Relaxed surfaces of BaLa2In2O7 (P42/mnm)

Miller indices refer to the conventional cell with roughly a = 5.9 Å, c = 20.8 Å. A slab's termination, or an adsorbate's site, needn't be the most stable one. Unless it was free, the lattice is the bulk crystal's, which may come from another functional.

A (001) slab (4 Ba, 8 In, 8 La and 28 O atoms), relaxed in r2SCAN with the first 24 atoms held:
48
Lattice="5.9419 0 0 0 5.9419 0 0 0 34.6981" pbc="T T F"
O 4.834 1.108 12.268
O 1.108 4.834 12.268
O 1.863 1.863 13.931
O 4.079 4.079 13.931
La 4.312 1.63 14.46
La 1.63 4.312 14.46
O 0 0 15.552
O 2.971 0 15.946
O 0 2.971 15.946
In 1.441 1.441 16.197
In 4.501 4.501 16.197
O 2.971 2.971 16.399
O 1.207 1.207 18.299
Ba 4.409 1.533 18.299
Ba 1.533 4.409 18.299
O 4.735 4.735 18.299
O 2.971 2.971 20.199
In 1.441 1.441 20.401
In 4.501 4.501 20.401
O 2.971 0 20.652
O 0 2.971 20.652
O 0 0 21.046
La 4.312 1.63 22.138
La 1.63 4.312 22.138
O 4.161 1.781 7.878
O 1.781 4.161 7.878
Ba 1.565 1.565 7.999
Ba 4.376 4.376 7.999
O 0 0 9.791
In 4.427 1.515 9.962
In 1.515 4.427 9.962
O 2.971 0 10.253
O 0 2.971 10.253
O 2.971 2.971 10.597
La 1.341 1.341 11.744
La 4.601 4.601 11.744
O 1.864 1.864 22.683
O 4.078 4.078 22.683
O 4.794 1.148 24.337
O 1.148 4.794 24.337
La 1.367 1.367 24.914
La 4.575 4.575 24.914
O 2.971 2.971 26.108
O 2.971 0 26.296
O 0 2.971 26.296
In 4.45 1.492 26.485
In 1.492 4.45 26.485
O 0 0 26.652

A (111) slab (12 Ba, 24 In, 24 La and 84 O atoms), relaxed in r2SCAN:
144
Lattice="8.4031 0 0 4.2016 21.2183 0 0 0 28.2857" pbc="T T F"
Ba 4.257 20.767 8.212
Ba 6.181 10.106 8.306
O 1.961 2.181 8.446
O 4.29 12.754 8.385
O 8.449 12.965 8.447
O 6.493 2.206 8.454
La 10.6 13.856 8.717
La 8.432 3.331 8.936
O 4.232 18.263 8.927
La 4.236 3.291 9.069
La 6.333 13.948 9.074
O 4.262 5.476 9.205
O 6.327 7.751 9.414
O 8.384 9.8 9.45
O 6.591 16.135 9.455
In 6.305 18.232 9.602
In 10.624 18.216 9.613
O 8.41 5.49 9.734
In 4.207 7.537 9.673
In 8.456 7.712 9.661
O 10.528 15.922 9.687
O 8.496 18.285 9.763
O 2.12 7.539 9.918
O 6.02 20.333 9.937
O 10.907 20.351 9.902
O 4.281 9.695 10.048
In 8.504 11.748 10.263
In 2.152 1.187 10.378
In 6.327 1.169 10.362
In 4.192 11.828 10.39
O 6.353 11.751 10.382
O 4.239 1.191 10.456
O 10.538 12.368 10.495
O 8.441 1.615 10.599
O 4.751 14.024 10.893
O 2.625 3.433 10.977
O 5.936 3.429 11.049
La 8.477 16.241 11.137
O 8.101 13.952 11.188
La 6.467 5.639 11.35
La 2.027 5.6 11.388
La 4.209 16.134 11.565
O 4.37 6.88 11.681
O 6.091 17.789 11.652
O 10.718 17.885 11.681
O 8.236 7.537 11.756
Ba 8.461 19.984 11.952
Ba 2.168 9.307 12.056
Ba 6.31 9.387 12.081
Ba 4.231 19.931 12.147
O 8.564 11.22 12.34
O 6.243 0.906 12.487
O 2.19 1.033 12.518
O 4.079 11.773 12.523
La 4.259 2.526 12.727
La 6.383 13.168 12.723
O 8.494 4.768 12.82
La 10.344 13.082 12.887
La 8.399 2.443 13.004
O 11.024 15.284 13.245
O 5.812 15.302 13.44
O 8.407 16.883 13.488
O 2.117 6.709 13.634
In 6.361 17.529 13.743
O 6.316 6.521 13.843
In 4.237 6.892 13.798
In 8.401 6.891 13.782
O 4.264 9 13.819
In 10.446 17.525 13.756
O 4.126 4.57 13.856
O 4.196 17.651 13.885
O 6.742 19.568 14.076
O 10.064 19.541 14.21
O 8.409 0.239 14.4
O 6.289 11.369 14.443
O 8.479 13.321 14.43
In 2.158 0.365 14.529
In 6.244 0.361 14.543
O 8.341 8.891 14.467
In 4.203 11 14.504
In 8.368 10.999 14.488
O 10.487 11.182 14.652
O 4.197 1.007 14.798
O 6.793 2.589 14.845
O 1.581 2.607 15.04
La 4.206 15.448 15.281
La 2.261 4.809 15.399
O 4.111 13.122 15.466
La 6.222 4.722 15.563
La 8.346 15.365 15.559
O 8.526 6.117 15.762
O 10.415 16.857 15.768
O 6.362 16.984 15.798
O 4.041 6.67 15.946
Ba 4.172 19.178 16.139
Ba 6.295 8.503 16.204
Ba 2.033 8.583 16.23
Ba 8.345 19.125 16.334
O 4.369 10.353 16.53
O 1.887 0.006 16.604
O 6.513 0.101 16.634
O 8.234 11.011 16.605
La 8.396 1.757 16.721
La 6.138 12.251 16.936
La 10.577 12.291 16.897
La 4.128 1.649 17.148
O 4.504 3.938 17.097
O 6.668 14.461 17.237
O 9.98 14.457 17.309
O 7.854 3.867 17.392
O 4.164 16.275 17.686
O 2.066 5.522 17.791
O 8.365 16.699 17.83
O 6.252 6.14 17.903
In 8.413 6.062 17.896
In 6.278 16.722 17.924
In 10.452 16.704 17.908
In 4.101 6.142 18.023
O 8.323 8.196 18.238
O 10.787 18.776 18.349
O 2.082 10.351 18.368
O 5.9 18.758 18.384
O 8.31 20.824 18.523
O 2.077 1.968 18.598
In 4.149 10.179 18.625
In 8.398 10.354 18.613
O 4.195 12.401 18.551
In 6.182 20.893 18.673
In 10.501 20.877 18.684
O 6.014 1.755 18.831
O 4.221 8.09 18.836
O 6.278 10.139 18.872
O 8.342 12.415 19.081
La 6.272 3.943 19.212
La 8.368 14.599 19.216
La 4.173 14.559 19.35
O 4.171 20.845 19.358
La 2.005 4.034 19.569
O 4.155 4.925 19.839
O 6.111 15.684 19.832
O 10.644 15.709 19.839
O 8.315 5.136 19.901
Ba 6.424 7.785 19.98
Ba 4.146 18.341 20.073

A (100) slab (8 Ba, 16 In, 16 La and 56 O atoms), relaxed in r2SCAN with the first 40 atoms held:
96
Lattice="5.9419 0 0 0 20.7982 0 0 0 27.6838" pbc="T T F"
O 4.834 4.368 11.979
O 4.834 16.431 11.979
O 1.207 10.399 12.078
La 1.341 3.839 12.212
La 1.341 16.959 12.212
Ba 1.438 0 12.309
In 1.441 8.297 12.312
In 1.441 12.501 12.312
In 4.412 2.102 12.401
Ba 4.409 10.399 12.404
In 4.412 18.696 12.401
La 4.312 6.56 12.501
La 4.312 14.238 12.501
O 4.178 0 12.635
O 1.863 6.031 12.734
O 1.863 14.767 12.734
O 0 2.353 13.842
O 2.971 2.747 13.842
O 0 8.046 13.842
O 2.971 8.499 13.842
O 2.971 12.299 13.842
O 0 12.752 13.842
O 2.971 18.052 13.842
O 0 18.445 13.842
O 4.079 6.031 14.95
O 4.079 14.767 14.95
O 1.764 0 15.049
La 1.63 6.56 15.183
La 1.63 14.238 15.183
In 1.53 2.102 15.282
Ba 1.533 10.399 15.28
In 1.53 18.696 15.282
Ba 4.504 0 15.374
In 4.501 8.297 15.372
In 4.501 12.501 15.372
La 4.601 3.839 15.472
La 4.601 16.959 15.472
O 4.735 10.399 15.606
O 1.108 4.368 15.705
O 1.108 16.431 15.705
O 5.499 2.293 8.3
O 0.604 8.25 8.343
O 0.584 12.603 8.337
O 3.511 18.438 8.353
O 4.022 6.242 9.015
O 3.99 14.585 9.07
O 1.738 0.013 9.262
Ba 4.463 0.027 9.332
Ba 1.628 10.424 9.312
In 1.697 18.711 9.337
In 1.311 2.054 9.369
La 1.689 6.585 9.36
In 4.728 8.266 9.378
In 4.71 12.561 9.39
La 1.654 14.265 9.352
La 4.64 3.959 9.54
O 4.46 10.412 9.549
La 4.575 16.893 9.54
O 1.103 16.575 9.551
O 1.148 4.333 9.774
O 3.051 2.368 10.627
O 5.86 18.857 10.674
O 2.989 8.133 10.793
O 2.973 12.672 10.791
O 5.907 7.574 11.007
O 5.912 13.238 11.007
O 0.11 1.918 11.091
O 2.827 18.409 11.082
O 3.105 2.395 16.605
O 2.807 8.193 16.582
O 2.827 12.678 16.614
O 5.832 18.853 16.601
O 0.046 1.943 16.963
O 5.816 12.975 17.043
O 2.887 18.491 17.014
O 5.784 7.81 17.081
O 4.676 16.509 17.944
La 1.314 3.831 18.115
La 1.307 16.913 18.106
O 4.784 4.196 18.202
O 1.887 6.084 18.204
O 1.157 10.394 18.184
In 1.583 8.302 18.276
Ba 4.413 10.37 18.323
In 1.584 12.478 18.31
La 4.195 14.223 18.329
In 4.608 18.746 18.325
In 4.208 2.081 18.369
La 4.183 6.514 18.35
O 1.801 14.67 18.384
Ba 1.456 20.768 18.35
O 4.209 20.789 18.408
O 2.391 2.303 19.352
O 3.338 8.265 19.429
O 3.378 12.461 19.418
O 0.418 18.538 19.404

A (110) slab (12 Ba, 24 In, 24 La and 84 O atoms), relaxed in r2SCAN with the first 48 atoms held:
144
Lattice="8.4031 0 0 0 20.7982 0 0 0 26.8379" pbc="T T F"
O 2.495 0 12.102
O 5.908 0 12.102
O 0 1.9 12.102
In 2.164 2.102 12.102
In 6.239 2.102 12.102
O 4.202 2.747 12.102
O 1.567 4.368 12.102
O 6.836 4.368 12.102
La 2.305 6.56 12.102
La 6.098 6.56 12.102
O 0 7.652 12.102
O 4.202 8.499 12.102
Ba 2.167 10.399 12.102
Ba 6.236 10.399 12.102
O 4.202 12.299 12.102
O 0 13.146 12.102
La 2.305 14.238 12.102
La 6.098 14.238 12.102
O 1.567 16.431 12.102
O 6.836 16.431 12.102
O 4.202 18.052 12.102
In 2.164 18.696 12.102
In 6.239 18.696 12.102
O 0 18.898 12.102
O 4.202 6.031 13.668
O 4.202 14.767 13.668
O 0 10.399 13.808
La 0 3.839 13.998
La 0 16.959 13.998
Ba 0 0 14.136
In 0 8.297 14.139
In 0 12.501 14.139
O 2.101 2.353 14.202
O 6.302 2.353 14.202
O 2.101 8.046 14.202
O 6.302 8.046 14.202
O 2.101 12.752 14.202
O 6.302 12.752 14.202
O 2.101 18.445 14.202
O 6.302 18.445 14.202
Ba 4.202 0 14.269
In 4.202 8.297 14.266
In 4.202 12.501 14.266
La 4.202 3.839 14.406
La 4.202 16.959 14.406
O 4.202 10.399 14.597
O 0 6.031 14.736
O 0 14.767 14.736
O 0 8.363 7.786
O 0 12.435 7.786
In 2.072 2.083 7.908
In 6.331 2.083 7.908
O 4.202 7.606 7.854
O 4.202 13.192 7.854
In 2.072 18.715 7.908
In 6.331 18.715 7.908
O 4.202 2.177 7.958
O 0 2.473 7.979
O 0 18.326 7.979
O 4.202 18.621 7.958
O 1.974 0 8.056
O 6.429 0 8.056
La 2.02 6.531 8.087
La 6.383 6.531 8.087
Ba 1.87 10.399 8.143
Ba 6.533 10.399 8.143
La 2.02 14.267 8.087
La 6.383 14.267 8.087
O 2.289 4.418 8.275
O 6.114 4.418 8.275
O 2.289 16.38 8.275
O 6.114 16.38 8.275
O 0 6.092 9.479
O 4.202 10.399 9.459
O 0 14.707 9.479
Ba 4.202 0 9.805
La 4.202 3.781 9.811
La 4.202 17.017 9.811
Ba 0 0 9.948
In 4.202 8.306 9.924
In 4.202 12.492 9.924
O 2.105 2.288 10.021
O 6.298 2.288 10.021
In 0 8.228 10.044
O 2.101 8.161 9.991
O 6.302 8.161 9.991
In 0 12.57 10.044
O 2.101 12.637 9.991
O 6.302 12.637 9.991
O 2.105 18.51 10.021
O 6.298 18.51 10.021
La 0 3.781 10.087
O 0 10.399 10.138
La 0 17.017 10.087
O 4.202 6.11 10.444
O 4.202 14.688 10.444
In 2.077 2.145 16.347
In 6.326 2.145 16.347
O 0 2.659 16.291
O 2.646 4.317 16.325
O 5.757 4.317 16.325
La 1.922 6.632 16.347
La 6.481 6.632 16.347
O 4.202 7.725 16.286
O 0 8.396 16.278
O 0 12.402 16.278
O 4.202 13.073 16.286
La 1.922 14.166 16.347
La 6.481 14.166 16.347
O 2.646 16.481 16.325
O 5.757 16.481 16.325
O 0 18.139 16.291
In 2.077 18.653 16.347
In 6.326 18.653 16.347
O 4.202 1.816 16.378
O 4.202 18.982 16.378
O 1.766 0 16.456
O 6.637 0 16.456
Ba 2.069 10.399 16.498
Ba 6.334 10.399 16.498
O 0 5.953 17.908
O 0 14.845 17.908
O 4.202 10.399 18.144
Ba 4.202 0 18.155
La 4.202 4.003 18.161
O 2.067 8.122 18.24
O 6.336 8.122 18.24
O 2.067 12.676 18.24
O 6.336 12.676 18.24
La 4.202 16.795 18.161
Ba 0 0 18.268
La 0 3.796 18.365
In 4.202 8.241 18.382
In 0 8.365 18.435
In 0 12.433 18.435
In 4.202 12.557 18.382
La 0 17.002 18.365
O 1.961 2.422 18.52
O 6.442 2.422 18.52
O 0 10.399 18.536
O 1.961 18.376 18.52
O 6.442 18.376 18.52
O 4.202 6.067 18.592
O 4.202 14.731 18.592

A (001) slab (8 Ba, 16 In, 16 La and 56 O atoms), relaxed in r2SCAN:
96
Lattice="5.9419 0 0 0 11.8838 0 0 0 36.5982" pbc="T T F"
O 1.741 7.852 7.817
O 4.201 9.973 7.817
Ba 4.358 7.542 7.935
Ba 1.584 10.284 7.935
O 5.773 5.985 9.807
In 1.479 7.398 9.826
In 4.463 10.428 9.826
O 0.169 11.841 9.807
O 0 8.913 10.185
In 1.513 1.519 10.266
In 4.429 4.423 10.266
O 2.974 5.947 10.26
O 2.968 11.879 10.26
O 0 2.971 10.481
O 2.971 8.913 10.463
O 2.971 2.971 10.679
La 4.593 1.23 11.73
La 1.348 4.712 11.73
La 4.568 7.426 11.699
La 1.374 10.399 11.699
O 1.121 7.144 12.226
O 4.821 10.681 12.226
O 1.126 0.993 12.328
O 4.816 4.949 12.328
O 4.082 1.843 13.909
O 1.86 4.099 13.909
O 4.074 7.838 13.94
O 1.868 9.988 13.94
La 1.636 1.628 14.476
La 4.306 4.314 14.476
La 1.625 7.575 14.455
La 4.317 10.251 14.455
O 5.937 5.943 15.557
O 0.005 11.882 15.557
O 2.97 0.001 15.945
O 0 2.971 15.946
O 2.972 5.941 15.945
O 0 8.913 15.956
In 4.505 1.436 16.194
In 1.437 4.506 16.194
In 4.498 7.387 16.197
In 1.444 10.439 16.197
O 2.971 2.971 16.384
O 2.971 8.913 16.414
O 4.732 1.206 18.296
Ba 1.531 1.532 18.302
Ba 4.411 4.41 18.302
O 1.21 4.736 18.296
O 4.732 7.148 18.302
Ba 1.531 7.474 18.296
Ba 4.411 10.352 18.296
O 1.21 10.678 18.302
O 2.971 2.971 20.184
O 2.971 8.913 20.215
In 4.498 1.445 20.401
In 1.444 4.497 20.401
In 4.505 7.378 20.404
In 1.437 10.448 20.404
O 0 2.971 20.642
O 2.97 5.943 20.653
O 0 8.913 20.652
O 2.972 11.883 20.653
O 5.937 0.001 21.041
O 0.005 5.941 21.041
La 1.625 1.633 22.143
La 4.317 4.309 22.143
La 1.636 7.57 22.122
La 4.306 10.256 22.122
O 4.074 1.896 22.659
O 1.868 4.046 22.659
O 4.082 7.785 22.69
O 1.86 10.041 22.69
O 1.126 6.935 24.27
O 4.816 10.89 24.27
O 1.121 1.202 24.373
O 4.821 4.739 24.373
La 4.568 1.485 24.899
La 1.374 4.457 24.899
La 4.593 7.172 24.868
La 1.348 10.654 24.868
O 2.971 8.913 25.919
O 2.971 2.971 26.135
O 0 8.913 26.117
O 2.974 0.005 26.339
O 2.968 5.937 26.339
In 1.513 7.461 26.332
In 4.429 10.365 26.332
O 0 2.971 26.414
O 5.773 0.043 26.792
In 1.479 1.456 26.772
In 4.463 4.486 26.772
O 0.169 5.899 26.792
Ba 4.358 1.6 28.663
Ba 1.584 4.342 28.663
O 1.741 1.911 28.781
O 4.201 4.031 28.781
